Relaxed structures from a DFT study of CH2F2 adsorbed on bare Ge(100), with buckled dimers (p(2×2))

They can include metastable forms and reference structures, such as a clean host or a free molecule. Learned potentials proposed many of the starting structures, and made any amorphous part.

A slab (CF2Ge56H18), relaxed in r2SCAN+rVV10 with the first 32 atoms held:
77
Lattice="11.3135 0 0 0 11.3135 0 0 0 27" pbc="T T F"
H 3.683 0.842 5.007
H 9.322 0.855 5
H 4.815 1.974 5.007
H 10.459 1.992 5
H 0.855 3.665 5
H 6.498 3.683 5.007
H 1.992 4.802 5
H 7.63 4.815 5.007
H 3.665 6.511 5
H 9.34 6.498 5.007
H 4.802 7.649 5
H 10.472 7.63 5.007
H 0.842 9.34 5.007
H 6.511 9.322 5
H 1.974 10.472 5.007
H 7.649 10.459 5
Ge 2.828 0 5.938
Ge 8.485 0 5.938
Ge 0 2.828 5.938
Ge 5.657 2.828 5.938
Ge 2.828 5.657 5.938
Ge 8.485 5.657 5.938
Ge 0 8.485 5.938
Ge 5.657 8.485 5.938
Ge 1.414 1.414 7.353
Ge 7.071 1.414 7.353
Ge 4.243 4.243 7.353
Ge 9.899 4.243 7.353
Ge 1.414 7.071 7.353
Ge 7.071 7.071 7.353
Ge 4.243 9.899 7.353
Ge 9.899 9.899 7.353
Ge 11.305 0.007 8.761
Ge 8.531 2.783 8.758
Ge 2.782 2.877 8.759
Ge 0.009 5.651 8.76
Ge 5.649 5.664 8.762
Ge 2.873 8.439 8.76
Ge 8.438 8.531 8.76
Ge 5.663 11.305 8.758
Ge 4.218 1.437 10.075
Ge 7.093 4.216 10.079
Ge 9.876 7.095 10.078
Ge 1.435 9.873 10.081
Ge 9.921 1.393 10.262
Ge 1.394 4.271 10.264
Ge 4.262 7.048 10.265
Ge 7.045 9.921 10.261
Ge 2.823 0.005 11.462
Ge 5.647 2.829 11.462
Ge 8.483 5.66 11.46
Ge 11.311 8.483 11.472
Ge 8.477 0.004 11.716
Ge 11.311 2.838 11.715
Ge 2.83 5.66 11.73
Ge 5.653 8.485 11.721
Ge 7.226 7.093 13.047
Ge 1.568 1.462 13.051
Ge 7.103 1.573 13.054
Ge 4.217 4.084 13.054
Ge 9.743 4.216 13.055
Ge 1.442 7.225 13.071
Ge 9.851 9.747 13.054
Ge 4.089 9.88 13.055
Ge 4.962 0.706 13.836
Ge 10.614 6.354 13.847
Ge 0.668 10.647 13.822
Ge 6.354 4.955 13.869
Ge 3.271 2.395 14.673
Ge 8.057 3.26 14.679
Ge 8.915 8.042 14.67
Ge 2.351 8.97 14.651
H 4.754 7.341 15.445
F 3.473 5.896 15.976
C 4.587 6.615 16.244
F 5.653 5.734 16.254
H 4.509 7.055 17.238

A slab (CF2Ge56H18), relaxed in r2SCAN+rVV10 with the first 32 atoms held:
77
Lattice="11.3135 0 0 0 11.3135 0 0 0 27" pbc="T T F"
H 3.683 0.842 5.007
H 9.322 0.855 5
H 4.815 1.974 5.007
H 10.459 1.992 5
H 0.855 3.665 5
H 6.498 3.683 5.007
H 1.992 4.802 5
H 7.63 4.815 5.007
H 3.665 6.511 5
H 9.34 6.498 5.007
H 4.802 7.649 5
H 10.472 7.63 5.007
H 0.842 9.34 5.007
H 6.511 9.322 5
H 1.974 10.472 5.007
H 7.649 10.459 5
Ge 2.828 0 5.938
Ge 8.485 0 5.938
Ge 0 2.828 5.938
Ge 5.657 2.828 5.938
Ge 2.828 5.657 5.938
Ge 8.485 5.657 5.938
Ge 0 8.485 5.938
Ge 5.657 8.485 5.938
Ge 1.414 1.414 7.353
Ge 7.071 1.414 7.353
Ge 4.243 4.243 7.353
Ge 9.899 4.243 7.353
Ge 1.414 7.071 7.353
Ge 7.071 7.071 7.353
Ge 4.243 9.899 7.353
Ge 9.899 9.899 7.353
Ge 11.306 0.008 8.761
Ge 8.531 2.783 8.759
Ge 2.783 2.875 8.759
Ge 0.009 5.651 8.759
Ge 5.65 5.665 8.762
Ge 2.874 8.44 8.76
Ge 8.437 8.531 8.76
Ge 5.663 11.305 8.76
Ge 4.22 1.438 10.078
Ge 7.099 4.221 10.08
Ge 9.877 7.095 10.075
Ge 1.442 9.879 10.082
Ge 9.92 1.391 10.262
Ge 1.392 4.267 10.262
Ge 4.265 7.05 10.265
Ge 7.042 9.919 10.264
Ge 2.831 0.003 11.472
Ge 5.654 2.831 11.461
Ge 8.485 5.667 11.464
Ge 11.31 8.491 11.463
Ge 8.475 0.002 11.716
Ge 11.309 2.835 11.716
Ge 2.828 5.659 11.722
Ge 5.653 8.483 11.731
Ge 4.218 4.086 13.049
Ge 1.565 1.458 13.055
Ge 7.095 1.568 13.055
Ge 9.739 4.208 13.055
Ge 7.227 7.094 13.055
Ge 1.432 7.223 13.055
Ge 9.85 9.744 13.053
Ge 4.087 9.868 13.072
Ge 4.958 0.697 13.847
Ge 10.605 6.349 13.836
Ge 0.665 10.641 13.824
Ge 6.356 4.957 13.87
Ge 3.269 2.396 14.671
Ge 8.052 3.254 14.679
Ge 8.917 8.04 14.674
Ge 2.343 8.958 14.652
H 3.969 6.54 15.468
F 5.406 7.832 15.996
F 5.587 5.652 16.267
C 4.697 6.711 16.264
H 4.261 6.782 17.26

A slab (CF2Ge56H18), relaxed in r2SCAN+rVV10 with the first 32 atoms held:
77
Lattice="11.3135 0 0 0 11.3135 0 0 0 27" pbc="T T F"
H 3.683 0.842 5.007
H 9.322 0.855 5
H 4.815 1.974 5.007
H 10.459 1.992 5
H 0.855 3.665 5
H 6.498 3.683 5.007
H 1.992 4.802 5
H 7.63 4.815 5.007
H 3.665 6.511 5
H 9.34 6.498 5.007
H 4.802 7.649 5
H 10.472 7.63 5.007
H 0.842 9.34 5.007
H 6.511 9.322 5
H 1.974 10.472 5.007
H 7.649 10.459 5
Ge 2.828 0 5.938
Ge 8.485 0 5.938
Ge 0 2.828 5.938
Ge 5.657 2.828 5.938
Ge 2.828 5.657 5.938
Ge 8.485 5.657 5.938
Ge 0 8.485 5.938
Ge 5.657 8.485 5.938
Ge 1.414 1.414 7.353
Ge 7.071 1.414 7.353
Ge 4.243 4.243 7.353
Ge 9.899 4.243 7.353
Ge 1.414 7.071 7.353
Ge 7.071 7.071 7.353
Ge 4.243 9.899 7.353
Ge 9.899 9.899 7.353
Ge 11.307 0.009 8.758
Ge 8.531 2.783 8.759
Ge 2.783 2.875 8.76
Ge 0.008 5.65 8.762
Ge 5.648 5.663 8.76
Ge 2.875 8.437 8.759
Ge 8.439 8.531 8.759
Ge 5.664 11.306 8.761
Ge 4.221 1.441 10.081
Ge 7.094 4.22 10.078
Ge 9.877 7.098 10.079
Ge 1.438 9.877 10.075
Ge 9.924 1.392 10.261
Ge 1.393 4.265 10.264
Ge 4.262 7.042 10.264
Ge 7.048 9.92 10.262
Ge 5.659 2.831 11.472
Ge 8.487 5.654 11.461
Ge 0.01 8.486 11.462
Ge 2.834 11.31 11.462
Ge 0.002 2.829 11.722
Ge 2.826 5.654 11.73
Ge 5.658 8.476 11.716
Ge 8.492 11.31 11.716
Ge 9.743 4.219 13.049
Ge 1.566 1.432 13.054
Ge 7.116 1.566 13.055
Ge 4.212 4.087 13.071
Ge 7.225 7.096 13.054
Ge 1.438 7.228 13.054
Ge 9.865 9.739 13.054
Ge 4.087 9.851 13.053
Ge 4.985 0.666 13.823
Ge 6.354 4.958 13.847
Ge 0.692 10.606 13.836
Ge 10.614 6.357 13.869
Ge 3.301 2.344 14.652
Ge 8.053 3.27 14.67
Ge 8.911 8.052 14.678
Ge 2.383 8.918 14.673
H 0.888 3.971 15.482
F 2.182 5.413 15.986
C 1.062 4.709 16.267
F 0.004 5.599 16.264
H 1.137 4.286 17.269

A slab (CF2Ge56H18), relaxed in r2SCAN+rVV10 with the first 32 atoms held:
77
Lattice="11.3135 0 0 0 11.3135 0 0 0 27" pbc="T T F"
H 3.683 0.842 5.007
H 9.322 0.855 5
H 4.815 1.974 5.007
H 10.459 1.992 5
H 0.855 3.665 5
H 6.498 3.683 5.007
H 1.992 4.802 5
H 7.63 4.815 5.007
H 3.665 6.511 5
H 9.34 6.498 5.007
H 4.802 7.649 5
H 10.472 7.63 5.007
H 0.842 9.34 5.007
H 6.511 9.322 5
H 1.974 10.472 5.007
H 7.649 10.459 5
Ge 2.828 0 5.938
Ge 8.485 0 5.938
Ge 0 2.828 5.938
Ge 5.657 2.828 5.938
Ge 2.828 5.657 5.938
Ge 8.485 5.657 5.938
Ge 0 8.485 5.938
Ge 5.657 8.485 5.938
Ge 1.414 1.414 7.353
Ge 7.071 1.414 7.353
Ge 4.243 4.243 7.353
Ge 9.899 4.243 7.353
Ge 1.414 7.071 7.353
Ge 7.071 7.071 7.353
Ge 4.243 9.899 7.353
Ge 9.899 9.899 7.353
Ge 11.305 0.008 8.761
Ge 8.532 2.783 8.758
Ge 2.782 2.874 8.76
Ge 0.007 5.649 8.76
Ge 5.649 5.664 8.761
Ge 2.875 8.44 8.758
Ge 8.439 8.531 8.761
Ge 5.664 11.304 8.759
Ge 4.215 1.431 10.076
Ge 7.092 4.213 10.078
Ge 9.872 7.09 10.08
Ge 1.435 9.871 10.079
Ge 9.923 1.395 10.264
Ge 1.39 4.266 10.264
Ge 4.264 7.05 10.262
Ge 7.051 9.926 10.264
Ge 5.647 2.823 11.458
Ge 8.48 5.654 11.465
Ge 11.311 8.481 11.465
Ge 2.821 11.312 11.467
Ge 8.484 0.009 11.723
Ge 11.309 2.835 11.726
Ge 2.828 5.659 11.719
Ge 5.657 8.489 11.718
Ge 4.224 4.092 13.035
Ge 7.232 7.108 13.046
Ge 1.573 1.459 13.063
Ge 7.104 1.581 13.061
Ge 9.737 4.216 13.067
Ge 1.444 7.222 13.06
Ge 9.876 9.755 13.052
Ge 4.094 9.877 13.057
Ge 4.963 0.709 13.836
Ge 10.614 6.357 13.841
Ge 0.698 10.634 13.845
Ge 6.34 4.984 13.868
Ge 3.283 2.407 14.666
Ge 8.04 3.277 14.696
Ge 8.93 8.056 14.665
Ge 2.385 8.933 14.661
H 5.657 7.844 15.758
F 5.121 5.927 16.037
C 5.456 7.153 16.581
H 4.636 7.46 17.229
F 6.579 6.979 17.309
